Relaxed structures from a DFT study of Al(CH3CH(CH2)CH3)(N(CH3)2) adsorbed on Al-terminated Al3Ta(110)

They can include metastable forms and reference structures, such as a clean host or a free molecule. Learned potentials proposed many of the starting structures, and made any amorphous part.

A slab (Al67C6H15NTa18), relaxed in rev-vdW-DF2 with the first 48 atoms held:
107
Lattice="10.8783 0 0 -2.7196 12.8247 0 0 0 27.5" pbc="T T F"
Al 1.36 2.138 6
Al 4.079 2.138 6
Al 6.799 2.138 6
Al 9.518 2.138 6
Al -1.36 6.412 6
Al 1.36 6.412 6
Al 4.079 6.412 6
Al 6.799 6.412 6
Al -1.36 10.687 6
Al 1.36 10.687 6
Al 4.079 10.687 6
Al 6.799 10.687 6
Al 0 0 7.36
Ta 2.72 0 7.36
Al 5.439 0 7.36
Ta 8.159 0 7.36
Ta 0 4.275 7.36
Al 2.72 4.275 7.36
Ta 5.439 4.275 7.36
Al 8.159 4.275 7.36
Al 0 8.55 7.36
Ta 2.72 8.55 7.36
Al 5.439 8.55 7.36
Ta 8.159 8.55 7.36
Al 1.36 2.138 8.72
Al 4.079 2.138 8.72
Al 6.799 2.138 8.72
Al 9.518 2.138 8.72
Al -1.36 6.412 8.72
Al 1.36 6.412 8.72
Al 4.079 6.412 8.72
Al 6.799 6.412 8.72
Al -1.36 10.687 8.72
Al 1.36 10.687 8.72
Al 4.079 10.687 8.72
Al 6.799 10.687 8.72
Ta 0 0 10.079
Al 2.72 0 10.079
Ta 5.439 0 10.079
Al 8.159 0 10.079
Al 0 4.275 10.079
Ta 2.72 4.275 10.079
Al 5.439 4.275 10.079
Ta 8.159 4.275 10.079
Ta 0 8.55 10.079
Al 2.72 8.55 10.079
Ta 5.439 8.55 10.079
Al 8.159 8.55 10.079
Al 1.361 2.14 11.41
Al 4.077 2.136 11.416
Al 6.796 2.134 11.413
Al 9.519 2.135 11.387
Al -1.357 6.403 11.397
Al 1.357 6.415 11.447
Al 4.076 6.418 11.393
Al 6.796 6.415 11.409
Al -1.357 10.688 11.418
Al 1.36 10.684 11.416
Al 4.08 10.688 11.413
Al 6.799 10.69 11.413
Ta -0.012 4.27 12.819
Ta 5.434 4.275 12.78
Ta 2.732 8.545 12.791
Ta 8.16 8.556 12.774
Ta 0.001 12.822 12.789
Ta 5.434 12.821 12.784
Al 2.721 4.312 12.982
Al 8.133 4.267 12.967
Al 0.012 8.532 13.029
Al 5.453 8.569 12.992
Al -2.718 12.813 13.017
Al 2.716 12.821 13.009
Al 1.385 2.122 14.036
Al 9.486 2.105 13.999
Al 4.127 6.442 14.002
Al 9.457 6.454 13.998
Al 4.08 2.143 14.055
Al 6.784 2.131 14.053
Al 6.792 6.414 14.054
Al -1.359 10.684 14.058
Al 1.361 10.679 14.058
Al 4.077 10.681 14.051
Al 6.801 10.692 14.059
Al 1.43 6.45 14.206
Al -0.099 4.507 15.525
H 2.828 4.487 16.133
N 1.213 5.873 16.122
H 9.781 1.707 16.37
H -0.251 7.356 16.557
C 2.409 5.29 16.76
H 8.701 3.981 16.875
H 3.194 6.056 16.909
C 0.665 6.93 16.998
H 1.235 2.244 17.062
C 9.769 3.761 17.075
H 1.397 7.749 17.12
C 9.939 2.254 17.333
H 2.155 4.867 17.75
C 0.477 1.921 17.799
H 7.872 1.897 17.931
H 0.611 0.84 17.954
H -0.859 4.314 18.002
H 0.419 6.528 17.996
C 8.89 1.709 18.305
H 9.004 0.623 18.454
H 0.701 2.434 18.749
H 8.985 2.201 19.287

A slab (Al67C6H15NTa18), relaxed in rev-vdW-DF2 with the first 48 atoms held:
107
Lattice="10.8783 0 0 -2.7196 12.8247 0 0 0 27.5" pbc="T T F"
Al 1.36 2.138 6
Al 4.079 2.138 6
Al 6.799 2.138 6
Al 9.518 2.138 6
Al -1.36 6.412 6
Al 1.36 6.412 6
Al 4.079 6.412 6
Al 6.799 6.412 6
Al -1.36 10.687 6
Al 1.36 10.687 6
Al 4.079 10.687 6
Al 6.799 10.687 6
Al 0 0 7.36
Ta 2.72 0 7.36
Al 5.439 0 7.36
Ta 8.159 0 7.36
Ta 0 4.275 7.36
Al 2.72 4.275 7.36
Ta 5.439 4.275 7.36
Al 8.159 4.275 7.36
Al 0 8.55 7.36
Ta 2.72 8.55 7.36
Al 5.439 8.55 7.36
Ta 8.159 8.55 7.36
Al 1.36 2.138 8.72
Al 4.079 2.138 8.72
Al 6.799 2.138 8.72
Al 9.518 2.138 8.72
Al -1.36 6.412 8.72
Al 1.36 6.412 8.72
Al 4.079 6.412 8.72
Al 6.799 6.412 8.72
Al -1.36 10.687 8.72
Al 1.36 10.687 8.72
Al 4.079 10.687 8.72
Al 6.799 10.687 8.72
Ta 0 0 10.079
Al 2.72 0 10.079
Ta 5.439 0 10.079
Al 8.159 0 10.079
Al 0 4.275 10.079
Ta 2.72 4.275 10.079
Al 5.439 4.275 10.079
Ta 8.159 4.275 10.079
Ta 0 8.55 10.079
Al 2.72 8.55 10.079
Ta 5.439 8.55 10.079
Al 8.159 8.55 10.079
Al 1.359 2.135 11.413
Al 4.079 2.136 11.413
Al 6.798 2.14 11.416
Al 9.516 2.137 11.418
Al -1.362 6.422 11.396
Al 1.363 6.41 11.409
Al 4.083 6.407 11.393
Al 6.802 6.41 11.447
Al -1.36 10.69 11.388
Al 1.363 10.691 11.413
Al 4.081 10.688 11.416
Al 6.798 10.684 11.41
Ta 2.724 0.004 12.784
Ta 8.158 0.002 12.789
Ta -0.001 4.268 12.774
Ta 5.426 4.279 12.791
Ta 2.724 8.55 12.78
Ta 8.17 8.554 12.819
Al -0.002 0.011 13.017
Al 5.443 0.003 13.009
Al 2.705 4.256 12.992
Al 8.146 4.292 13.028
Al 5.437 8.513 12.982
Al 0.026 8.557 12.967
Al -1.298 6.369 13.997
Al 4.032 6.382 14.002
Al -1.328 10.72 14
Al 6.774 10.703 14.037
Al 1.358 2.133 14.059
Al 4.081 2.143 14.051
Al 6.798 2.146 14.058
Al 9.517 2.141 14.058
Al 1.366 6.411 14.054
Al 1.374 10.694 14.053
Al 4.079 10.681 14.055
Al 6.729 6.374 14.206
Al 8.259 8.314 15.525
N 6.946 6.949 16.121
H 5.331 8.337 16.131
H -1.624 11.113 16.386
H 8.408 5.465 16.558
C 5.749 7.533 16.759
H 4.964 6.767 16.905
H -0.533 8.84 16.861
C 7.492 5.892 16.997
H 6.759 5.074 17.118
C -1.6 9.053 17.072
H 6.927 10.56 17.081
C -1.776 10.556 17.344
H 6.001 7.954 17.749
C 7.686 10.878 17.819
H 0.291 10.916 17.938
H 7.737 6.294 17.996
H 9.038 8.491 17.996
H 7.547 11.956 17.987
C -0.726 11.096 18.318
H -0.844 12.18 18.478
H 7.468 10.352 18.764
H -0.815 10.594 19.295

A slab (Al67C6H15NTa18), relaxed in rev-vdW-DF2 with the first 48 atoms held:
107
Lattice="10.8783 0 0 -2.7196 12.8247 0 0 0 27.5" pbc="T T F"
Al 1.36 2.138 6
Al 4.079 2.138 6
Al 6.799 2.138 6
Al 9.518 2.138 6
Al -1.36 6.412 6
Al 1.36 6.412 6
Al 4.079 6.412 6
Al 6.799 6.412 6
Al -1.36 10.687 6
Al 1.36 10.687 6
Al 4.079 10.687 6
Al 6.799 10.687 6
Al 0 0 7.36
Ta 2.72 0 7.36
Al 5.439 0 7.36
Ta 8.159 0 7.36
Ta 0 4.275 7.36
Al 2.72 4.275 7.36
Ta 5.439 4.275 7.36
Al 8.159 4.275 7.36
Al 0 8.55 7.36
Ta 2.72 8.55 7.36
Al 5.439 8.55 7.36
Ta 8.159 8.55 7.36
Al 1.36 2.138 8.72
Al 4.079 2.138 8.72
Al 6.799 2.138 8.72
Al 9.518 2.138 8.72
Al -1.36 6.412 8.72
Al 1.36 6.412 8.72
Al 4.079 6.412 8.72
Al 6.799 6.412 8.72
Al -1.36 10.687 8.72
Al 1.36 10.687 8.72
Al 4.079 10.687 8.72
Al 6.799 10.687 8.72
Ta 0 0 10.079
Al 2.72 0 10.079
Ta 5.439 0 10.079
Al 8.159 0 10.079
Al 0 4.275 10.079
Ta 2.72 4.275 10.079
Al 5.439 4.275 10.079
Ta 8.159 4.275 10.079
Ta 0 8.55 10.079
Al 2.72 8.55 10.079
Ta 5.439 8.55 10.079
Al 8.159 8.55 10.079
Al 1.364 2.142 11.403
Al 4.082 2.139 11.417
Al 6.799 2.132 11.418
Al 9.518 2.14 11.391
Al 1.358 6.41 11.411
Al 4.079 6.414 11.415
Al 6.796 6.412 11.418
Al 9.517 6.41 11.412
Al -1.358 10.684 11.41
Al 1.363 10.682 11.387
Al 4.082 10.686 11.442
Al 6.797 10.697 11.401
Ta 2.726 0.001 12.776
Ta 8.171 -0.001 12.841
Ta 0.005 4.277 12.783
Ta 5.439 4.278 12.789
Ta 8.154 8.546 12.778
Ta 2.703 8.551 12.783
Al 0.028 0.013 12.965
Al 2.725 4.282 13.008
Al 8.158 4.289 13.018
Al -0.018 8.528 12.989
Al 5.427 8.567 13.023
Al 2.717 12.788 12.988
Al 1.381 2.147 14.033
Al 9.549 2.173 14.006
Al 1.36 6.418 14.049
Al 1.302 10.654 13.991
Al 6.856 10.661 14.009
Al 4.079 2.13 14.058
Al 6.776 2.164 14.052
Al 4.075 6.423 14.057
Al 6.795 6.418 14.057
Al 9.515 6.408 14.057
Al -1.358 10.687 14.052
Al 3.992 10.622 14.186
Al 5.396 12.608 15.558
N 4.168 11.141 16.105
H 2.508 12.473 16.173
H 0.281 0.097 16.32
H 9.839 2.235 16.426
H 5.698 9.713 16.498
C 2.949 11.653 16.762
C 4.761 10.082 16.947
H 2.188 10.856 16.866
H 4.069 9.225 17.036
C 0.268 0.732 17.223
H 1.165 1.372 17.196
C 8.626 0.656 17.275
C 9.863 1.557 17.316
H 7.729 1.25 17.55
H 3.183 12.033 17.773
H 4.984 10.46 17.96
H 0.357 0.066 18.098
H 5.995 12.708 18.064
C 9.886 2.472 18.543
H -0.11 3.132 18.537
H 8.987 3.105 18.582
H 9.916 1.872 19.468

A slab (Al67C6H15NTa18), relaxed in rev-vdW-DF2 with the first 48 atoms held:
107
Lattice="10.8783 0 0 -2.7196 12.8247 0 0 0 27.5" pbc="T T F"
Al 1.36 2.138 6
Al 4.079 2.138 6
Al 6.799 2.138 6
Al 9.518 2.138 6
Al -1.36 6.412 6
Al 1.36 6.412 6
Al 4.079 6.412 6
Al 6.799 6.412 6
Al -1.36 10.687 6
Al 1.36 10.687 6
Al 4.079 10.687 6
Al 6.799 10.687 6
Al 0 0 7.36
Ta 2.72 0 7.36
Al 5.439 0 7.36
Ta 8.159 0 7.36
Ta 0 4.275 7.36
Al 2.72 4.275 7.36
Ta 5.439 4.275 7.36
Al 8.159 4.275 7.36
Al 0 8.55 7.36
Ta 2.72 8.55 7.36
Al 5.439 8.55 7.36
Ta 8.159 8.55 7.36
Al 1.36 2.138 8.72
Al 4.079 2.138 8.72
Al 6.799 2.138 8.72
Al 9.518 2.138 8.72
Al -1.36 6.412 8.72
Al 1.36 6.412 8.72
Al 4.079 6.412 8.72
Al 6.799 6.412 8.72
Al -1.36 10.687 8.72
Al 1.36 10.687 8.72
Al 4.079 10.687 8.72
Al 6.799 10.687 8.72
Ta 0 0 10.079
Al 2.72 0 10.079
Ta 5.439 0 10.079
Al 8.159 0 10.079
Al 0 4.275 10.079
Ta 2.72 4.275 10.079
Al 5.439 4.275 10.079
Ta 8.159 4.275 10.079
Ta 0 8.55 10.079
Al 2.72 8.55 10.079
Ta 5.439 8.55 10.079
Al 8.159 8.55 10.079
Al 1.356 2.143 11.393
Al 4.076 2.14 11.406
Al 6.801 2.129 11.395
Al 9.516 2.14 11.447
Al -1.36 6.41 11.416
Al 1.36 6.414 11.413
Al 4.08 6.415 11.411
Al 6.802 6.413 11.417
Al -1.362 10.686 11.416
Al 1.357 10.683 11.41
Al 4.08 10.685 11.392
Al 6.8 10.691 11.418
Ta 2.714 -0.001 12.778
Ta 8.145 0 12.82
Ta 0.014 4.27 12.792
Ta 5.441 4.28 12.775
Ta 2.716 8.545 12.788
Ta 8.16 8.547 12.79
Al 0 0.034 12.98
Al 2.734 4.293 12.991
Al 8.173 4.257 13.029
Al -0.004 8.546 13.01
Al 5.442 8.539 13.019
Al 2.693 12.816 12.964
Al 4.072 2.138 14.045
Al 1.409 2.166 14.002
Al 6.74 2.178 13.992
Al 1.344 10.682 14.047
Al 4.05 10.655 14.005
Al -1.359 6.404 14.059
Al 1.357 6.404 14.052
Al 4.082 6.414 14.056
Al 6.802 6.408 14.057
Al -1.36 10.695 14.057
Al 6.819 10.672 14.054
Al 9.593 2.173 14.205
Al 8.066 0.231 15.537
H 0.104 0.187 16.128
N 9.387 1.597 16.118
H 2.45 12.526 16.148
H 7.967 3.124 16.541
C 10.578 0.998 16.755
H 0.496 1.753 16.899
C 8.858 2.662 16.995
H 5.822 1.935 17.085
H 9.615 3.454 17.138
H 4.536 11.188 17.057
C 4.385 12.284 17.107
C 2.87 12.582 17.176
H 2.268 10.529 17.62
H 10.321 0.583 17.747
C 5.321 1.169 17.7
H 4.243 1.397 17.696
H 8.578 2.259 17.985
C 2.125 11.545 18.022
H 1.042 11.751 18.047
H 4.862 12.596 18.058
H 5.687 1.274 18.735
H 2.497 11.552 19.059

A slab (Al67C6H15NTa18), relaxed in rev-vdW-DF2 with the first 48 atoms held:
107
Lattice="10.8783 0 0 -2.7196 12.8247 0 0 0 27.5" pbc="T T F"
Al 1.36 2.138 6
Al 4.079 2.138 6
Al 6.799 2.138 6
Al 9.518 2.138 6
Al -1.36 6.412 6
Al 1.36 6.412 6
Al 4.079 6.412 6
Al 6.799 6.412 6
Al -1.36 10.687 6
Al 1.36 10.687 6
Al 4.079 10.687 6
Al 6.799 10.687 6
Al 0 0 7.36
Ta 2.72 0 7.36
Al 5.439 0 7.36
Ta 8.159 0 7.36
Ta 0 4.275 7.36
Al 2.72 4.275 7.36
Ta 5.439 4.275 7.36
Al 8.159 4.275 7.36
Al 0 8.55 7.36
Ta 2.72 8.55 7.36
Al 5.439 8.55 7.36
Ta 8.159 8.55 7.36
Al 1.36 2.138 8.72
Al 4.079 2.138 8.72
Al 6.799 2.138 8.72
Al 9.518 2.138 8.72
Al -1.36 6.412 8.72
Al 1.36 6.412 8.72
Al 4.079 6.412 8.72
Al 6.799 6.412 8.72
Al -1.36 10.687 8.72
Al 1.36 10.687 8.72
Al 4.079 10.687 8.72
Al 6.799 10.687 8.72
Ta 0 0 10.079
Al 2.72 0 10.079
Ta 5.439 0 10.079
Al 8.159 0 10.079
Al 0 4.275 10.079
Ta 2.72 4.275 10.079
Al 5.439 4.275 10.079
Ta 8.159 4.275 10.079
Ta 0 8.55 10.079
Al 2.72 8.55 10.079
Ta 5.439 8.55 10.079
Al 8.159 8.55 10.079
Al 1.36 2.139 11.393
Al 4.079 2.134 11.417
Al 6.798 2.139 11.416
Al 9.517 2.141 11.403
Al -1.36 6.41 11.413
Al 1.359 6.418 11.416
Al 4.082 6.411 11.415
Al 6.8 6.407 11.411
Al -1.356 10.698 11.409
Al 1.358 10.687 11.441
Al 4.075 10.682 11.391
Al 6.794 10.684 11.404
Ta 2.708 0.003 12.834
Ta 8.155 0 12.772
Ta -0.003 4.276 12.787
Ta 5.439 4.276 12.79
Ta 8.159 8.537 12.776
Ta 2.733 8.559 12.787
Al 10.853 0.003 12.96
Al 2.721 4.287 13.021
Al 8.156 4.279 13.006
Al 5.451 8.529 12.989
Al 0.014 8.57 13.028
Al 2.722 12.796 12.979
Al 9.503 2.142 14.033
Al 1.335 2.162 14.007
Al -1.426 10.638 14.021
Al 4.132 10.66 13.996
Al 6.791 10.682 14.046
Al 6.8 2.13 14.056
Al 4.102 2.151 14.052
Al -1.355 6.414 14.053
Al 1.363 6.423 14.058
Al 4.076 6.422 14.055
Al 6.799 6.408 14.054
Al 1.432 10.658 14.186
Al -0.123 12.544 15.582
N 1.258 11.191 16.103
H 2.788 12.674 16.105
H 10.271 0.059 16.168
H -0.08 9.597 16.549
C 2.449 11.817 16.71
H 3.286 11.095 16.78
H 10.269 1.658 16.965
H 1.626 9.281 16.971
C 0.838 10.056 16.95
C 10.276 0.57 17.148
H 1.91 1.665 17.106
C 1.935 0.571 17.279
H -2.135 10.892 17.342
H 9.335 0.309 17.658
H 2.226 12.172 17.732
C 0.618 0.155 17.967
H 2.772 0.416 17.99
H 0.644 10.384 17.985
C -2.158 11.483 18.275
H 7.792 11.224 18.807
H 0.562 0.692 18.934
H -1.312 11.165 18.902
